Relaxed structures from a DFT study of SiHMe3 adsorbed on hydroxylated monoclinic HfO2(-111), with 2.3 terminal OH and 2.3 bridging OH per nm²

They can include metastable forms and reference structures, such as a clean host or a free molecule. Learned potentials proposed many of the starting structures, and made any amorphous part.

A slab (C3H22Hf36O78Si), relaxed in r2SCAN+rVV10 with the first 45 atoms held:
140
Lattice="11.8704 0 0 -4.9449 11.0328 0 0 0 32" pbc="T T F"
H 5.751 0.775 5.004
H 0.148 4.439 5
H 6.411 8.122 5.001
O 6.536 0.742 5.556
O 0.933 4.409 5.553
O 7.196 8.091 5.554
H 7.313 2.317 5.789
H 1.708 5.995 5.787
H -3.897 9.674 5.787
O 7.827 3.063 6.194
O 2.221 6.74 6.193
O -3.384 10.418 6.194
O 10.59 0.437 6.717
O 4.985 4.115 6.717
O -0.62 7.793 6.717
O 4.18 0.523 6.891
O -1.425 4.201 6.891
O 4.84 7.878 6.891
O 1.743 1.992 7.309
Hf 9.5 2.307 7.263
O 8.008 5.67 7.308
Hf 3.895 5.984 7.263
O 2.403 9.348 7.307
Hf -1.71 9.662 7.263
Hf 6.26 0.164 7.485
O 8.253 0.694 7.528
Hf 3.756 2.563 7.468
Hf 0.655 3.841 7.484
O 2.648 4.372 7.528
Hf -1.849 6.241 7.467
Hf 6.92 7.519 7.484
O -2.957 8.05 7.527
Hf 4.416 9.918 7.467
Hf 0.508 0.409 7.787
Hf 6.774 4.087 7.787
Hf 1.168 7.764 7.787
O 5.817 2.115 8.188
O 0.213 5.793 8.187
O 6.478 9.47 8.187
O -0.555 2.245 8.378
O 5.71 5.923 8.378
O 0.104 9.6 8.378
O 8.502 3.201 8.729
O 2.897 6.879 8.728
O -2.708 10.556 8.728
O 3.699 2.766 9.435
O -1.905 6.443 9.435
O 4.358 10.121 9.434
O 6.614 0.146 9.787
O 1.007 3.828 9.791
O 7.274 7.502 9.787
O 0.205 0.302 9.94
O 6.47 3.976 9.938
O 0.866 7.653 9.939
Hf 5.492 1.977 10.295
Hf -0.114 5.654 10.297
Hf 6.151 9.333 10.294
Hf 5.995 5.954 10.541
Hf 0.393 9.631 10.547
O 4.227 0.413 10.62
Hf -0.269 2.28 10.564
O -1.381 4.09 10.619
O 4.883 7.768 10.614
O 9.626 1.679 10.681
O 4.017 5.359 10.675
O -1.583 9.036 10.676
Hf -2.699 10.853 10.749
Hf 8.515 3.491 10.754
Hf 2.905 7.171 10.752
Hf 8.36 0.116 10.986
Hf 2.755 3.796 10.987
Hf -2.847 7.476 10.983
O 1.773 1.796 11.352
O 8.035 5.468 11.352
O 2.43 9.146 11.357
O 7.237 1.95 11.504
O 1.626 5.628 11.514
O -3.974 9.311 11.498
O 4.554 3.006 11.847
O 5.208 10.357 11.843
O -1.05 6.681 11.853
O -0.279 2.542 12.597
O 5.979 6.213 12.572
O 0.381 9.884 12.579
O 8.81 3.516 12.933
O 3.198 7.198 12.924
O -2.402 10.875 12.917
O 2.432 3.662 13.085
O -3.184 7.35 13.07
O 3.08 11.007 13.082
Hf 1.47 1.679 13.505
Hf 7.728 5.356 13.491
Hf 2.132 9.034 13.514
O 5.603 1.39 13.746
O 6.258 8.74 13.74
Hf 7.598 1.923 13.802
Hf 4.499 3.207 13.809
O -0.011 5.073 13.807
Hf 1.987 5.6 13.811
Hf -1.113 6.899 13.815
Hf -3.62 9.283 13.798
Hf 5.156 10.562 13.806
O 0.244 0.088 13.995
O 6.511 3.771 14.009
Hf 5.005 7.145 14.035
O 0.908 7.449 14.014
Hf -0.597 10.824 14.036
Hf -1.268 3.472 14.096
O 9.668 1.54 14.393
O 4.064 5.245 14.412
O -1.549 8.928 14.414
O -2.369 5.371 14.525
O 3.272 1.659 14.569
O 3.924 9.015 14.577
O 0.476 2.686 15.087
O 6.687 6.392 15.099
O 1.081 10.07 15.104
H 0.982 3.425 15.507
H 7.203 7.15 15.485
H 1.598 10.817 15.503
O 7.327 1.352 15.743
O 7.965 8.693 15.733
O 1.745 5.014 15.757
H 8.146 1.286 16.241
H 10.208 3.549 16.225
H 2.57 4.971 16.248
H -3.111 8.685 16.273
H -0.167 6.049 16.64
H -1.82 6.766 16.657
H 7.657 4.981 16.942
C -1.115 6.118 17.183
Si -1.855 4.424 17.448
H 7.765 3.461 17.834
C 8.182 4.467 17.75
H -0.896 6.586 18.147
H 0.147 3.439 18.497
H 7.967 5.001 18.681
C -0.912 3.495 18.759
H 10.587 2.476 18.874
H -0.994 3.996 19.727

A slab (C3H22Hf36O78Si), relaxed in r2SCAN+rVV10 with the first 45 atoms held:
140
Lattice="11.8704 0 0 -4.9449 11.0328 0 0 0 32" pbc="T T F"
H 5.751 0.775 5.004
H 0.148 4.439 5
H 6.411 8.122 5.001
O 6.536 0.742 5.556
O 0.933 4.409 5.553
O 7.196 8.091 5.554
H 7.313 2.317 5.789
H 1.708 5.995 5.787
H -3.897 9.674 5.787
O 7.827 3.063 6.194
O 2.221 6.74 6.193
O -3.384 10.418 6.194
O 10.59 0.437 6.717
O 4.985 4.115 6.717
O -0.62 7.793 6.717
O 4.18 0.523 6.891
O -1.425 4.201 6.891
O 4.84 7.878 6.891
O 1.743 1.992 7.309
Hf 9.5 2.307 7.263
O 8.008 5.67 7.308
Hf 3.895 5.984 7.263
O 2.403 9.348 7.307
Hf -1.71 9.662 7.263
Hf 6.26 0.164 7.485
O 8.253 0.694 7.528
Hf 3.756 2.563 7.468
Hf 0.655 3.841 7.484
O 2.648 4.372 7.528
Hf -1.849 6.241 7.467
Hf 6.92 7.519 7.484
O -2.957 8.05 7.527
Hf 4.416 9.918 7.467
Hf 0.508 0.409 7.787
Hf 6.774 4.087 7.787
Hf 1.168 7.764 7.787
O 5.817 2.115 8.188
O 0.213 5.793 8.187
O 6.478 9.47 8.187
O -0.555 2.245 8.378
O 5.71 5.923 8.378
O 0.104 9.6 8.378
O 8.502 3.201 8.729
O 2.897 6.879 8.728
O -2.708 10.556 8.728
O 3.699 2.766 9.436
O -1.906 6.442 9.434
O 4.357 10.121 9.433
O 6.613 0.147 9.787
O 1.007 3.827 9.791
O 7.273 7.502 9.787
O 0.205 0.302 9.94
O 6.47 3.976 9.938
O 0.865 7.653 9.938
Hf 5.492 1.977 10.296
Hf -0.114 5.653 10.296
Hf 6.151 9.332 10.294
Hf 5.995 5.954 10.542
Hf 0.393 9.631 10.547
O 4.227 0.413 10.62
Hf -0.269 2.279 10.565
O -1.381 4.09 10.619
O 4.883 7.768 10.615
O 9.626 1.679 10.681
O 4.017 5.358 10.675
O -1.584 9.037 10.675
Hf -2.7 10.853 10.75
Hf 8.515 3.491 10.754
Hf 2.905 7.17 10.752
Hf 8.36 0.116 10.985
Hf 2.754 3.795 10.988
Hf -2.848 7.477 10.982
O 1.772 1.796 11.354
O 8.035 5.468 11.353
O 2.429 9.145 11.356
O 7.238 1.951 11.505
O 1.626 5.627 11.513
O -3.974 9.311 11.497
O 4.553 3.006 11.848
O 5.208 10.357 11.842
O -1.05 6.681 11.85
O -0.279 2.542 12.598
O 5.979 6.211 12.572
O 0.38 9.884 12.579
O 8.81 3.519 12.934
O 3.197 7.198 12.924
O -2.402 10.875 12.918
O 2.431 3.662 13.086
O -3.184 7.35 13.069
O 3.077 11.004 13.08
Hf 1.468 1.679 13.507
Hf 7.729 5.357 13.493
Hf 2.132 9.034 13.513
O 5.603 1.39 13.748
O 6.258 8.739 13.739
Hf 7.598 1.922 13.801
Hf 4.499 3.208 13.81
O -0.012 5.073 13.803
Hf 1.986 5.601 13.812
Hf -1.112 6.9 13.812
Hf -3.62 9.283 13.798
Hf 5.155 10.561 13.804
O 0.244 0.087 13.998
O 6.511 3.77 14.01
Hf 5.005 7.144 14.035
O 0.907 7.449 14.013
Hf -0.598 10.823 14.036
Hf -1.269 3.473 14.097
O 9.667 1.535 14.382
O 4.064 5.245 14.413
O -1.549 8.927 14.415
O -2.366 5.376 14.531
O 3.271 1.66 14.569
O 3.924 9.014 14.576
O 0.471 2.69 15.091
O 6.686 6.393 15.099
O 1.081 10.069 15.103
H 0.979 3.43 15.508
H 7.203 7.152 15.484
H 1.598 10.816 15.502
O 7.332 1.349 15.741
O 7.966 8.687 15.732
O 1.743 5.015 15.757
H 8.154 1.278 16.234
H 10.111 3.475 16.199
H 2.567 4.971 16.25
H -3.107 8.669 16.268
H -0.185 5.888 16.773
H -1.808 6.656 16.759
H 7.59 4.972 16.919
C -1.148 5.966 17.289
Si 9.91 4.295 17.459
H 7.615 3.402 17.727
C 8.072 4.394 17.711
H -0.952 6.389 18.279
H -0.04 3.16 18.516
C -1.103 3.257 18.747
H 7.852 4.885 18.664
H 10.342 2.253 18.797
H -1.194 3.711 19.737

A slab (C3H22Hf36O78Si), relaxed in r2SCAN+rVV10 with the first 45 atoms held:
140
Lattice="11.8704 0 0 -4.9449 11.0328 0 0 0 32" pbc="T T F"
H 5.751 0.775 5.004
H 0.148 4.439 5
H 6.411 8.122 5.001
O 6.536 0.742 5.556
O 0.933 4.409 5.553
O 7.196 8.091 5.554
H 7.313 2.317 5.789
H 1.708 5.995 5.787
H -3.897 9.674 5.787
O 7.827 3.063 6.194
O 2.221 6.74 6.193
O -3.384 10.418 6.194
O 10.59 0.437 6.717
O 4.985 4.115 6.717
O -0.62 7.793 6.717
O 4.18 0.523 6.891
O -1.425 4.201 6.891
O 4.84 7.878 6.891
O 1.743 1.992 7.309
Hf 9.5 2.307 7.263
O 8.008 5.67 7.308
Hf 3.895 5.984 7.263
O 2.403 9.348 7.307
Hf -1.71 9.662 7.263
Hf 6.26 0.164 7.485
O 8.253 0.694 7.528
Hf 3.756 2.563 7.468
Hf 0.655 3.841 7.484
O 2.648 4.372 7.528
Hf -1.849 6.241 7.467
Hf 6.92 7.519 7.484
O -2.957 8.05 7.527
Hf 4.416 9.918 7.467
Hf 0.508 0.409 7.787
Hf 6.774 4.087 7.787
Hf 1.168 7.764 7.787
O 5.817 2.115 8.188
O 0.213 5.793 8.187
O 6.478 9.47 8.187
O -0.555 2.245 8.378
O 5.71 5.923 8.378
O 0.104 9.6 8.378
O 8.502 3.201 8.729
O 2.897 6.879 8.728
O -2.708 10.556 8.728
O 3.697 2.766 9.434
O -1.906 6.444 9.435
O 4.36 10.12 9.435
O 6.613 0.147 9.787
O 1.008 3.824 9.787
O 7.273 7.505 9.79
O 0.205 0.298 9.939
O 6.47 3.98 9.94
O 0.865 7.653 9.938
Hf 5.491 1.978 10.294
Hf -0.113 5.654 10.295
Hf 6.151 9.331 10.297
Hf -0.267 2.276 10.547
Hf 0.39 9.631 10.541
O 4.223 0.413 10.614
O -1.378 4.09 10.62
Hf 5.996 5.957 10.565
O 4.884 7.768 10.619
O 9.627 1.681 10.675
O 4.021 5.357 10.681
O -1.588 9.036 10.675
Hf 8.511 3.498 10.75
Hf 2.91 7.169 10.753
Hf -2.7 10.848 10.752
Hf 8.363 0.121 10.983
Hf 2.755 3.794 10.986
Hf -2.851 7.473 10.987
O 1.77 1.79 11.357
O 8.038 5.474 11.352
O 2.429 9.146 11.352
O 7.236 1.956 11.498
O 1.632 5.628 11.504
O -3.979 9.305 11.514
O 4.548 3.003 11.844
O -1.052 6.684 11.847
O 5.216 10.359 11.852
O -0.279 2.529 12.58
O 5.987 6.22 12.597
O 0.374 9.89 12.571
O 8.808 3.52 12.918
O 3.205 7.194 12.933
O -2.408 10.876 12.924
O 2.419 3.651 13.082
O -3.174 7.34 13.085
O 3.081 11.028 13.07
Hf 1.472 1.679 13.513
Hf 7.735 5.357 13.505
Hf 2.123 9.034 13.491
O 5.598 1.385 13.74
O -0.002 5.068 13.746
Hf 7.59 1.928 13.798
Hf 4.495 3.207 13.806
Hf 1.993 5.6 13.802
Hf -1.106 6.885 13.809
O 6.254 8.751 13.806
Hf -3.618 9.278 13.811
Hf 5.153 10.577 13.815
O 0.247 0.094 14.014
Hf -1.258 3.469 14.036
O 6.509 3.765 13.995
O 0.905 7.448 14.009
Hf -0.6 10.822 14.035
Hf 4.997 7.15 14.097
O 9.661 1.573 14.414
O 4.062 5.217 14.391
O -1.541 8.922 14.412
O 3.897 9.049 14.527
O 3.264 1.659 14.577
O -2.333 5.337 14.569
O 0.421 2.715 15.104
O 6.74 6.365 15.088
O 1.082 10.07 15.099
H 0.938 3.461 15.503
H 7.247 7.104 15.507
H 1.598 10.828 15.485
O 7.304 1.337 15.733
O 1.723 5.03 15.742
O -3.86 8.693 15.757
H 2.542 4.963 16.24
H 4.585 7.212 16.222
H -3.035 8.649 16.248
H 8.099 1.328 16.272
H 6.093 9.697 16.665
H 4.445 10.424 16.672
H 2.035 8.657 16.932
C 5.141 9.769 17.202
Si 4.386 8.08 17.45
C 2.551 8.131 17.738
H 2.128 7.127 17.807
H 5.355 10.231 18.171
H 6.37 7.066 18.508
H 2.332 8.655 18.673
C 5.31 7.133 18.762
H 4.926 6.118 18.869
H 5.227 7.63 19.732

A slab (C3H22Hf36O78Si), relaxed in r2SCAN+rVV10 with the first 45 atoms held:
140
Lattice="11.8704 0 0 -4.9449 11.0328 0 0 0 32" pbc="T T F"
H 5.751 0.775 5.004
H 0.148 4.439 5
H 6.411 8.122 5.001
O 6.536 0.742 5.556
O 0.933 4.409 5.553
O 7.196 8.091 5.554
H 7.313 2.317 5.789
H 1.708 5.995 5.787
H -3.897 9.674 5.787
O 7.827 3.063 6.194
O 2.221 6.74 6.193
O -3.384 10.418 6.194
O 10.59 0.437 6.717
O 4.985 4.115 6.717
O -0.62 7.793 6.717
O 4.18 0.523 6.891
O -1.425 4.201 6.891
O 4.84 7.878 6.891
O 1.743 1.992 7.309
Hf 9.5 2.307 7.263
O 8.008 5.67 7.308
Hf 3.895 5.984 7.263
O 2.403 9.348 7.307
Hf -1.71 9.662 7.263
Hf 6.26 0.164 7.485
O 8.253 0.694 7.528
Hf 3.756 2.563 7.468
Hf 0.655 3.841 7.484
O 2.648 4.372 7.528
Hf -1.849 6.241 7.467
Hf 6.92 7.519 7.484
O -2.957 8.05 7.527
Hf 4.416 9.918 7.467
Hf 0.508 0.409 7.787
Hf 6.774 4.087 7.787
Hf 1.168 7.764 7.787
O 5.817 2.115 8.188
O 0.213 5.793 8.187
O 6.478 9.47 8.187
O -0.555 2.245 8.378
O 5.71 5.923 8.378
O 0.104 9.6 8.378
O 8.502 3.201 8.729
O 2.897 6.879 8.728
O -2.708 10.556 8.728
O 3.7 2.767 9.435
O -1.907 6.444 9.434
O 4.361 10.126 9.438
O 6.617 0.148 9.791
O 1.008 3.823 9.784
O 7.272 7.507 9.789
O 0.206 0.299 9.941
O 6.471 3.978 9.939
O 0.865 7.655 9.938
Hf 5.493 1.977 10.297
Hf -0.114 5.653 10.294
Hf 6.147 9.336 10.303
Hf -0.266 2.276 10.547
Hf 5.997 5.957 10.549
Hf 0.393 9.633 10.543
O 4.224 0.414 10.612
O -1.38 4.091 10.616
O 4.883 7.769 10.615
O 9.628 1.681 10.682
O 4.022 5.357 10.677
O -1.586 9.037 10.676
Hf 8.511 3.496 10.751
Hf 2.907 7.168 10.752
Hf -2.698 10.851 10.751
Hf 8.368 0.117 10.997
Hf 2.756 3.795 10.985
Hf -2.85 7.474 10.983
O 1.772 1.794 11.356
O 8.033 5.474 11.352
O 2.431 9.147 11.356
O 7.239 1.952 11.505
O 1.629 5.624 11.499
O -3.976 9.306 11.512
O 4.55 3.005 11.847
O -1.054 6.684 11.845
O 5.212 10.353 11.868
O -0.271 2.542 12.576
O 5.987 6.228 12.582
O 0.377 9.894 12.573
O 8.804 3.533 12.917
O 3.197 7.183 12.917
O -2.401 10.881 12.92
O 2.427 3.659 13.085
O -3.178 7.338 13.082
O 3.083 11.018 13.094
Hf 1.473 1.682 13.512
Hf 7.738 5.361 13.505
Hf 2.125 9.03 13.498
O 5.597 1.392 13.743
O -0.006 5.072 13.742
Hf 7.593 1.933 13.802
Hf 4.496 3.21 13.81
Hf 1.987 5.601 13.806
Hf -1.108 6.888 13.808
O 6.259 8.75 13.795
Hf -3.616 9.283 13.797
Hf 5.151 10.57 13.848
O 0.25 0.097 13.996
Hf -1.258 3.471 14.032
O 6.507 3.776 13.995
O 0.902 7.449 14.004
Hf -0.596 10.825 14.037
Hf 4.998 7.139 14.055
O 9.662 1.586 14.393
O 4.065 5.238 14.409
O -1.543 8.924 14.405
O 3.904 8.999 14.534
O 3.264 1.662 14.577
O -2.339 5.343 14.571
O 0.418 2.715 15.102
O 6.708 6.381 15.096
O 1.084 10.066 15.099
H 0.934 3.46 15.507
H 7.23 7.128 15.489
H 1.595 10.816 15.499
O 7.303 1.362 15.735
O 1.706 5.03 15.738
O -3.868 8.687 15.742
H -3.045 8.642 16.238
H 6.104 10.012 16.22
H 8.076 1.373 16.305
H 2.498 5.009 16.282
H 4.395 10.625 16.387
H 5.091 7.048 16.791
H 3.445 7.775 16.773
C 5.338 10.409 16.899
H 10.673 0.304 17.32
C 4.316 7.542 17.391
H 4.009 6.812 18.144
Si 5.01 9.09 18.196
H 7.322 8.29 18.405
C 6.584 8.684 19.108
H 3.989 9.617 19.146
H 7.011 9.569 19.584
H 6.418 7.934 19.884
